Relaxed structures: amorphous In54Sn25Zn21 oxide

A learned potential made each cell by melting and quenching, and DFT then relaxed it at 0 K.

A cell of the glass, with its volume free (In22O61Sn10Zn8), relaxed in r2SCAN+rVV10:
101
Lattice="10.964 0 0 0 10.964 0 0 0 10.964" pbc="T T T"
O 5.499 3.434 0.125
Zn 8.261 5.562 0.204
O 0.657 10.922 0.297
In 0.6 8.534 0.444
O 2.619 8.867 0.36
O 6.386 6.007 0.493
Zn 4.63 1.777 0.588
In 2.011 4.127 0.619
O 2.665 2.044 0.715
In 6.843 8.173 0.711
O 1.307 6.321 1.12
Sn 3.298 7.109 1.184
O 7.967 10.056 1.269
O 9.216 1.323 1.437
Zn 3.932 10.064 1.509
O 0.354 3.243 1.551
O 3.698 5.143 1.555
Sn 9.333 3.305 1.653
Zn 1.065 1.297 1.849
O 4.965 8.364 1.767
Sn 7.219 0.913 1.947
In 5.759 4.412 2.029
O 8.845 5.208 2.037
O 5.214 0.751 2.259
O 7.391 2.939 2.36
O 7.933 7.781 2.519
O 0.06 8.653 2.48
O 2.713 10.84 2.779
O 2.734 7.733 3.1
In 8.999 9.495 3.074
In 0.777 6.708 3.169
O 0.172 0.613 3.391
O 6.025 5.959 3.416
O 4.649 3.372 3.526
O 7.67 0.095 3.742
In 3.809 1.38 3.735
Sn 7.95 6.226 3.831
In 4.821 7.649 3.802
In 1.233 9.813 3.885
O 1.452 5.056 4.226
O 9.891 6.442 4.23
O 2.233 2.596 4.272
Sn 3.265 4.347 4.553
O 10.076 3.54 4.728
O 10.128 9.623 4.82
In 0.389 1.846 4.998
O 5.318 9.147 5.083
O 3.881 6.251 5.153
In 6.296 0.109 5.274
O 7.819 7.725 5.385
O 7.718 4.896 5.451
O 0.773 7.288 5.536
O 6.623 2.179 5.593
Sn 8.38 3.002 5.697
O 2.349 9.609 5.67
O 4.344 0.893 5.761
In 0.002 5.189 5.776
Sn 9.814 7.951 5.814
Zn 2.569 7.692 5.956
O 9.556 1.407 6.109
O 3.779 3.894 6.556
O 1.491 1.407 6.72
In 6.239 8.47 6.84
Sn 2.96 0.001 7.025
Zn 5.28 2.566 7.005
Zn 4.466 5.725 6.996
O 7.178 10.269 6.998
O 9.677 6.338 7.092
In 9.1 10.886 7.37
O 9.863 9.029 7.53
O 0.653 4.385 7.648
In 7.705 5.483 7.605
O 5.984 6.666 7.638
O 8.573 3.508 7.701
O 2.998 6.899 7.669
In 2.292 3.059 7.923
O 4.492 9.688 7.967
O 6.174 1.398 8.318
O 6.032 4.185 8.44
O 3.453 1.43 8.537
Zn 1.684 5.817 8.691
O 1.907 10.188 8.678
In 10.152 2.954 8.898
In 9.919 7.549 8.955
O 9.19 1.016 9.139
In 3.025 8.436 9.148
Sn 5.696 10.75 9.36
O 0.998 2.348 9.546
O 8.439 6.26 9.455
O 0.958 7.401 9.494
O 2.838 4.484 9.611
In 7.077 2.72 9.659
O 6.616 9.076 9.799
In 4.965 5.188 9.968
Sn 2.151 0.72 10.071
O 4.058 6.999 10.277
O 8.855 3.591 10.579
O 9.69 8.801 10.617
O 4.095 10.963 10.659
O 6.682 1.004 10.884
In 9.458 10.864 10.857

A cell of the glass, with its volume free (In22O62Sn10Zn9), relaxed in r2SCAN+rVV10:
103
Lattice="10.9688 0 0 0 10.9688 0 0 0 10.9688" pbc="T T T"
O 0.298 3.757 0.042
Zn 1.798 5.121 0.04
In 5.04 1.333 0.195
O 8.94 9.61 0.215
In 1.97 10.319 0.192
O 2.866 1.348 0.345
O 8.393 4.023 0.325
O 0.113 0.515 0.428
O 7.551 1.318 0.401
Sn 4.444 7.258 0.475
In 10.02 7.838 0.775
O 5.86 5.75 0.936
In 6.91 9.39 1
O 0.107 6.032 1.078
O 5.165 10.523 1.279
In 9.257 0.42 1.422
O 3.009 6.212 1.467
O 5.537 2.848 1.605
Sn 10.029 4.309 1.557
Sn 4.263 4.353 1.728
O 8.065 7.639 1.88
Zn 7.431 2.697 2.033
O 9.613 2.462 2.241
O 5.238 8.05 2.183
O 2.22 10.329 2.245
Zn 2.514 1.511 2.326
O 2.561 3.55 2.39
O 7.682 10.298 2.683
Sn 6.803 6.31 2.756
O 10.869 8.126 2.751
O 8.344 4.931 2.86
In 1.447 6.654 2.875
Sn 4.107 9.746 2.862
O 10.165 10.738 3.27
O 4.063 0.771 3.387
O 0.113 4.773 3.353
O 5.234 5.156 3.419
O 2.619 8.312 3.74
In 8.912 8.83 3.672
O 7.714 1.83 3.906
In 0.942 9.783 3.877
O 1.186 1.821 3.968
In 10.009 1.648 4.13
Zn 6.674 0.12 4.22
Sn 1.728 3.745 4.277
Zn 9.496 4.815 4.452
O 2.536 5.627 4.487
O 7.428 7.189 4.465
O 5.178 9.642 4.594
O 3.555 3.238 5.064
O 10.373 8.879 5.237
In 3.624 1.125 5.322
Sn 4.424 5.075 5.358
O 7.747 9.746 5.404
Sn 6.289 8.338 5.649
O 2.198 10.296 5.586
In 7.14 2.664 5.689
O 4.692 7.085 5.662
In 2.871 8.137 5.814
O 5.75 1.097 5.888
O 8.891 3.844 5.902
O 0.57 4.021 5.929
O 6.236 4.507 6.05
O 9.953 1.133 6.111
Zn 10.51 7.542 6.66
In 9.404 10.193 6.65
O 1.392 6.974 6.802
O 8.708 7.035 7.132
O 3.736 4.922 7.288
In 7.86 5.147 7.303
O 3.547 1.163 7.383
In 10.397 2.752 7.352
In 1.702 4.921 7.46
Zn 2.143 10.749 7.508
O 6.163 8.464 7.626
O 7.338 2.09 7.778
O 3.132 8.93 7.829
O 10.945 9.106 7.907
Sn 5.471 1.276 7.951
O 1.252 3.105 8.361
O 8.47 10.022 8.479
O 9.249 4.134 8.557
O 6.639 5.471 8.935
In 1.519 7.937 8.879
In 7.923 8.072 8.861
Sn 4.754 8.859 9.025
O 9.969 1.522 9.106
In 4.723 4.702 9.097
O 1.429 0.077 9.201
O 1.123 5.922 9.295
O 5.308 10.798 9.311
O 5.369 2.623 9.47
O 4.122 6.81 9.498
In 10.289 10.396 9.582
In 8.199 2.491 9.709
Zn 10.294 5.26 9.698
In 1.088 2.024 10.116
O 9.001 6.767 10.152
O 6.243 8.225 10.356
O 0.626 8.715 10.608
Zn 7.453 5.59 10.665
O 3.493 8.927 10.706
O 3.56 4.288 10.78

A cell of the glass, with its volume free (In22O61Sn10Zn8), relaxed in r2SCAN+rVV10:
101
Lattice="10.8368 0 0 0 10.8368 0 0 0 10.8368" pbc="T T T"
O 9.193 7.216 0.045
O 3.483 6.608 0.249
O 6.759 10.159 0.157
O 0.456 1.512 0.251
In 2.273 2.589 0.34
Sn 7.881 5.878 0.848
Sn 10.73 8.528 0.816
O 4.056 3.509 1.024
O 1.573 4.391 0.982
O 6.205 4.856 0.996
O 1.456 9.758 1.13
O 4.195 9.238 1.292
O 3.096 1.025 1.543
O 0.645 6.754 1.484
O 8.923 1.224 1.647
O 9.017 4.447 1.64
Zn 7.264 0.284 1.732
O 6.37 2.084 1.669
In 6.052 8.469 1.745
In 4.104 5.459 1.915
In 0.051 0.614 2.156
In 0.121 4.702 2.394
O 9.805 9.451 2.352
O 7.716 7.02 2.545
In 4.581 2.176 2.777
In 8.208 2.857 2.823
In 2.879 9.929 2.768
O 5.02 7.146 3.03
O 6.943 9.746 3.121
O 10.493 2.691 3.233
O 2.533 5.516 3.398
O 5.077 4.29 3.582
O 1.311 0.188 3.789
O 4.322 0.303 3.935
O 2.874 2.78 3.913
In 8.667 8.573 3.904
In 6.456 5.922 4.058
O 6.757 1.751 4.213
O 7.839 4.292 4.41
O 10.641 5.33 4.351
O 2.494 8.571 4.391
In 1.262 6.837 4.455
Zn 4.293 7.908 4.732
O 10.619 8.3 4.776
Sn 3.451 4.45 4.929
In 6.165 10.696 4.883
Zn 2.877 1.237 4.978
In 0.218 2.641 5.197
O 7.752 7.093 5.316
Sn 0.723 9.935 5.449
O 10.247 0.746 5.55
O 4.696 6.142 5.548
O 8 9.843 5.618
In 6.633 3.094 5.786
In 9.116 5.47 5.801
O 2.119 5.643 6.079
O 5.182 9.142 6.067
O 2.298 0.049 6.303
O 1.907 3.113 6.341
O 4.634 3.458 6.293
Zn 7.081 8.378 6.798
O 10.137 3.631 6.87
O 7.667 1.722 7.024
Sn 8.991 0.146 7.055
O 7.565 4.557 7.078
O 10.549 6.195 7.22
In 3.557 6.589 7.322
O 10.565 9.646 7.25
O 4.853 0.824 7.356
O 2.525 8.374 7.368
Sn 3.726 9.975 7.446
Sn 1.062 4.495 7.647
In 3.938 2.645 8.101
O 7.558 10.018 8.203
O 5.276 7.152 8.262
O 8.09 7.363 8.29
In 8.598 3.112 8.393
In 6.563 5.639 8.541
Zn 1.007 9.025 8.529
O 9.823 1.326 8.618
O 2.532 5.44 8.735
O 2.048 2.774 9.002
Sn 9.735 6.411 9.029
O 2.162 10.58 9.009
In 6.176 0.44 9.128
Zn 0.856 1.169 9.051
O 5.348 3.992 9.064
O 4.64 9.576 9.252
O 0.121 4.87 9.525
O 8.244 5.004 9.688
O 0.621 7.589 9.744
O 7.426 2.105 9.898
In 7.948 8.822 9.914
O 4.581 1.558 10.008
Zn 4.691 7.739 10.066
O 9.777 9.806 10.34
Zn 9.325 0.955 10.555
Sn 1.658 5.962 10.571
In 3.359 10.539 10.735
Sn 5.803 3.108 10.827
O 6.539 7.372 10.817

A cell of the glass, with its volume free (In22O62Sn10Zn9), relaxed in r2SCAN+rVV10:
103
Lattice="10.9899 0 0 0 10.9899 0 0 0 10.9899" pbc="T T T"
Sn 0.876 3.953 0.098
O 8.258 0.822 0.214
O 0.466 10.988 0.244
O 5.475 1.265 0.302
Zn 9.055 5.544 0.33
O 3.795 8.747 0.286
In 3.482 1.989 0.514
In 6.42 3.081 0.579
In 2.02 9.736 0.811
O 10.492 2.603 0.97
In 9.695 10.425 1.14
O 10.814 5.261 1.283
O 8.036 4.13 1.384
O 7.991 6.869 1.407
Sn 6.497 10.902 1.361
O 2.259 3.523 1.589
O 2.814 6.617 1.62
O 5.424 6.155 1.798
In 0.754 7.043 1.871
O 10.288 8.49 1.897
O 7.885 9.641 2.02
In 4.705 8.023 2.126
In 3.801 4.835 2.183
O 4.995 10.053 2.274
O 5.547 3.642 2.463
O 3.664 1.466 2.673
In 9.923 3.743 2.723
Sn 7 5.426 2.803
O 1.786 9.541 2.849
O 6.998 1.195 2.883
Sn 8.669 8.051 2.969
O 9.917 0.233 3.129
Zn 2.051 2.181 3.443
O 8.918 5.435 3.615
In 3.522 10.503 3.743
O 6.965 7.366 3.789
O 0.737 6.522 3.855
In 5.48 2.166 4.011
O 0.631 3.304 4.042
O 4.11 8.461 4.096
O 3.455 5.343 4.294
Sn 8.376 0.739 4.381
O 9.032 2.741 4.352
In 0.327 10.275 4.388
In 2.546 7.376 4.597
O 9.676 8.612 4.636
O 6.435 4.623 4.664
O 1.953 0.688 4.77
Zn 1.606 4.699 4.899
O 7.427 10.048 5.141
O 4.68 0.203 5.33
Zn 8.259 4.54 5.345
O 4.105 2.994 5.382
O 6.944 1.637 5.622
In 10.647 7.132 5.715
O 1.253 8.855 5.689
O 10.047 0.581 5.817
In 7.081 7.781 5.815
In 10.573 2.626 5.931
Sn 4.797 4.888 5.894
O 1.614 6.271 6.092
O 8.673 6.384 6.336
O 5.205 6.81 6.305
In 3.477 1.425 6.604
Sn 6.217 10.752 6.639
O 0.915 3.888 6.832
O 8.887 3.586 7.008
O 6.134 4.334 7.453
O 3.496 4.693 7.544
O 6.598 8.926 7.481
In 2.095 9.327 7.527
O 1.936 0.59 7.64
In 7.076 2.475 7.628
Zn 9.799 10.951 7.637
O 5.288 1.226 7.802
O 7.886 0.411 7.905
Sn 1.669 5.511 7.916
O 10.827 6.571 8.009
Zn 4.884 7.81 7.966
O 4.092 9.627 8.008
In 9.098 5.303 8.2
O 2.491 7.402 8.376
O 0.217 9.792 8.479
O 10.31 1.429 8.946
In 4.916 4.738 9.077
Sn 1.158 0.731 9.474
In 10.476 8.053 9.528
O 5.004 6.714 9.611
Zn 7.722 10.517 9.557
O 7.507 3.116 9.677
O 8.643 6.644 9.736
O 10.118 4.199 9.846
O 1.895 5.256 9.931
Zn 4.535 10.041 9.861
O 1.854 2.505 10.089
O 9.029 9.283 10.329
O 2.96 0.156 10.446
Sn 9.261 2.396 10.351
In 3.023 7.023 10.411
O 6.335 9.658 10.623
Zn 7.51 7.984 10.797
O 4.564 3.823 10.866
O 1.072 7.976 10.901

A cell of the glass, with its volume free (In20O58Sn10Zn8), relaxed in r2SCAN+rVV10:
96
Lattice="10.6812 0 0 0 10.6812 0 0 0 10.6812" pbc="T T T"
O 8.375 6.898 0.039
O 5.074 2.875 0.074
O 1.681 10.669 0.057
O 9.366 9.587 0.283
In 10.369 0.74 0.426
O 2.958 5.446 0.377
O 7.398 1.054 0.748
O 4.435 10.597 0.672
O 8.006 4.019 0.918
O 10.644 5.296 0.85
O 3.107 7.95 0.908
In 10.209 7.425 0.96
O 10.625 2.794 1.068
In 1.714 3.977 1.122
Sn 6.548 2.702 1.445
In 7.013 5.964 1.357
In 7.813 9.861 1.72
O 2.608 2.199 1.845
In 2.97 9.719 1.86
Zn 3.487 6.478 2.116
O 5.491 7.214 2.09
O 10.123 0.648 2.538
In 9.604 4.196 2.49
O 5.93 4.292 2.611
O 9.135 8.408 2.607
O 5.249 1.795 2.66
O 2.776 4.76 2.923
O 0.144 6.536 3.119
In 1.229 1.558 3.248
O 8.141 5.738 3.233
Zn 10.426 9.738 3.531
O 1.683 9.929 3.486
In 4.139 3.394 3.639
O 4.333 9.479 3.615
O 7.089 10.39 3.626
O 8.358 3.09 3.836
O 0.487 3.673 3.847
O 2.778 7.107 4.005
Sn 5.244 0.496 4.102
In 5.419 7.654 4.115
Sn 1.453 5.541 4.35
Sn 9.206 7.155 4.253
O 3.308 1.563 4.438
Sn 6.955 4.416 4.496
O 5.357 5.647 4.875
O 7.378 7.904 4.953
Zn 9.731 2.542 5.12
O 0.578 1.145 5.233
O 5.686 2.942 5.162
In 2.597 8.776 5.195
O 9.771 8.947 5.194
O 10.501 6.112 5.63
In 7.884 10.035 5.641
O 2.559 4.926 5.893
O 5.875 0.311 5.981
O 7.952 5.246 6.018
O 4.548 8.063 6.042
Sn 2.294 1.205 6.219
O 8.653 1.205 6.278
O 3.39 10.305 6.411
In 4.334 5.975 6.738
Zn 7.26 7.189 6.761
O 10.507 3.238 6.883
Zn 10.409 8.295 6.982
O 1.595 8.361 7.024
In 5.414 2.258 7.145
O 3.305 2.596 7.118
Sn 9.583 5.161 7.243
Sn 5.047 9.582 7.423
O 7.076 9.225 7.54
Sn 10.022 1.105 7.701
In 1.844 3.975 7.693
O 9.025 7.129 7.742
O 1.311 0.75 7.949
O 5.865 6.8 7.962
O 5.371 4.093 8.114
O 9.806 9.822 8.162
O 5.208 0.702 8.55
O 3.13 5.611 8.451
O 8.347 4.361 8.619
O 0.366 5.061 8.731
Zn 6.81 5.384 8.823
O 3.879 8.872 8.909
In 1.741 9.418 8.907
In 8.385 8.607 9.296
O 9.644 1.855 9.469
O 2.521 3.177 9.739
Zn 1.744 6.354 9.656
Sn 4.226 4.462 9.79
O 0.712 7.88 9.956
In 9.66 3.915 10.127
Zn 6.039 0.277 10.22
O 5.622 5.841 10.417
In 4.904 7.955 10.528
In 3.298 1.449 10.607
O 6.67 9.108 10.582

A cell of the glass, with its volume free (In22O61Sn10Zn8), relaxed in r2SCAN+rVV10:
101
Lattice="10.8837 0 0 0 10.8837 0 0 0 10.8837" pbc="T T T"
In 6.286 9.467 0.173
In 9.288 7.26 0.261
In 7.821 4.373 0.367
O 2.371 8.973 0.4
O 3.968 6.304 0.647
O 1.388 0.854 0.654
O 4.303 2.49 0.684
Zn 2.032 6.951 0.663
O 7.151 7.635 0.754
O 10.151 8.82 1.138
O 6.84 0.172 1.326
Sn 8.603 1.103 1.605
In 3.897 4.308 1.556
O 7.559 2.762 1.693
O 6.116 4.964 1.661
O 9.199 5.674 1.657
O 10.393 2.367 1.764
O 4.871 8.8 1.85
Sn 5.598 6.911 1.965
In 5.205 1.264 2.241
O 1.819 4.699 2.216
O 3.332 0.43 2.432
O 1.939 7.592 2.497
Sn 3.002 9.346 2.569
In 1.06 1.077 2.725
In 10.519 4.218 2.689
Zn 10.382 9.177 2.939
O 9.459 0.129 3.104
Zn 6.643 3.61 3.201
O 4.407 3.121 3.282
O 1.185 9.994 3.284
O 4.214 6.018 3.565
O 8.601 4.333 3.739
Sn 2.141 6.092 3.702
O 6.668 7.258 3.651
O 6.64 1.21 3.811
In 8.672 6.535 3.799
O 0.005 5.82 4.113
O 0.928 2.283 4.348
O 9.419 8.432 4.409
O 3.806 9.008 4.418
Zn 5.726 8.684 4.588
In 2.943 2.863 4.843
In 8.302 10.827 4.799
O 6.317 3.79 5.171
O 2.22 4.767 5.214
O 3.857 1.167 5.52
In 5.197 5.565 5.483
O 1.691 7.253 5.511
O 8.653 1.919 5.582
In 5.864 1.467 5.696
Sn 8.312 3.908 5.676
O 6.57 10.085 5.714
O 7.961 6.007 5.773
In 10.791 8.732 5.979
O 10.264 3.929 6.244
Sn 0.566 5.487 6.165
In 10.655 1.801 6.286
O 4.999 7.512 6.25
Sn 3.173 8.456 6.288
O 9.782 10.529 6.357
O 1.658 9.775 6.5
O 4.169 4.096 6.744
O 1.716 2.366 6.932
O 10.381 6.932 7.145
In 2.802 0.582 7.228
O 4.205 9.866 7.463
O 6.503 1.871 7.579
O 7.987 4.224 7.643
In 6.183 9.152 7.643
O 8.067 8.354 7.721
Sn 8.09 6.364 7.762
O 1.243 5.087 8.062
O 6.106 5.936 8.132
Sn 2.689 3.665 8.21
In 5.78 3.804 8.214
O 2.767 7.638 8.333
O 9.941 1.483 8.365
In 9.105 10.348 8.464
O 3.898 1.975 8.605
Zn 8.438 2.663 8.701
Zn 0.805 7.454 8.684
O 10.572 9.035 9.116
O 2.026 0.064 9.199
O 7.125 10.433 9.187
In 4.446 6.487 9.334
Zn 5.979 1.194 9.405
O 4.048 4.518 9.435
Zn 10.737 4.999 9.55
O 5.283 8.354 9.522
In 3.435 9.388 9.506
O 8.733 5.999 9.626
O 1.747 2.999 9.935
O 6.845 3.009 9.889
O 9.591 3.643 10.201
O 4.635 0.058 10.431
Sn 3.065 1.434 10.442
In 10.835 2.032 10.374
O 0.524 6.577 10.442
O 9.537 0.408 10.826
In 0.524 9.913 10.793
